Relaxed point defects in MgSnN2 (Pna21)

Each is one defect in a periodic cell, named by the atoms that it adds and removes. Nearby atoms may have rearranged, and its site needn't be the most stable one. Unless it was free, the lattice is the bulk crystal's, which may come from another functional.

One N vacancy (Mg16N31Sn16, net moment 1 μB), relaxed in r2SCAN:
63
Lattice="-5.913 -6.8781 5.4773 11.8261 0 0 11.8261 13.7562 0" pbc="T T T"
Sn 12.328 0.857 0.011
Sn 3.471 2.569 0.024
Sn 9.352 2.577 0.014
Mg 9.356 6.028 0.005
Mg 15.284 6.019 0.01
Sn 12.322 7.738 0.033
Sn 18.243 7.74 0.022
Sn 15.269 9.454 0.016
Mg 18.24 11.187 0.015
N 0.504 -2.571 2.1
N 6.416 -2.565 2.14
N 3.452 -0.885 2.091
N 9.386 -0.867 2.084
N 6.399 0.842 2.07
N 12.292 0.845 2.089
N 3.481 2.565 2.091
N 9.338 2.611 2.091
N 6.417 4.31 2.098
N 9.315 6.037 2.102
N 15.275 5.968 2.108
N 12.273 7.67 2.103
N 18.187 7.718 2.095
N 9.338 9.476 2.069
N 15.241 9.464 2.092
Sn 2.463 -2.582 2.75
Sn 8.403 -2.571 2.72
Sn -0.487 -0.876 2.75
Sn 5.412 -0.841 2.723
Mg 2.476 0.857 2.729
Mg 8.377 0.853 2.733
Mg 5.446 2.579 2.741
Sn 14.191 4.252 2.693
Sn 11.33 5.89 2.718
Sn 5.403 5.996 2.745
Mg 14.28 7.702 2.731
Mg 8.366 7.754 2.739
Mg 11.331 9.432 2.725
Mg 17.234 9.449 2.736
Mg 11.278 2.5 2.783
Sn 8.371 4.326 2.75
N -3.461 -5.99 4.84
N 2.461 -5.996 4.835
N -0.495 -4.311 4.823
N 2.495 -2.596 4.825
N 8.431 -2.601 4.807
N -0.461 -0.835 4.825
N 5.444 -0.832 4.811
N 2.453 0.876 4.83
N 8.37 0.872 4.841
N 5.421 2.552 4.845
N 11.328 2.57 4.845
N 8.401 4.276 4.829
N 14.317 4.275 4.811
N 5.453 6.039 4.826
N 11.354 6.039 4.831
N 5.415 -4.307 4.874
Mg 6.43 -2.57 5.249
Mg 15.275 6.016 5.444
Sn 0.492 -6.016 5.463
Mg 0.493 -2.583 5.473
Sn 3.452 2.578 5.465
Mg 6.404 4.291 5.473
Mg 9.361 6.024 5.458
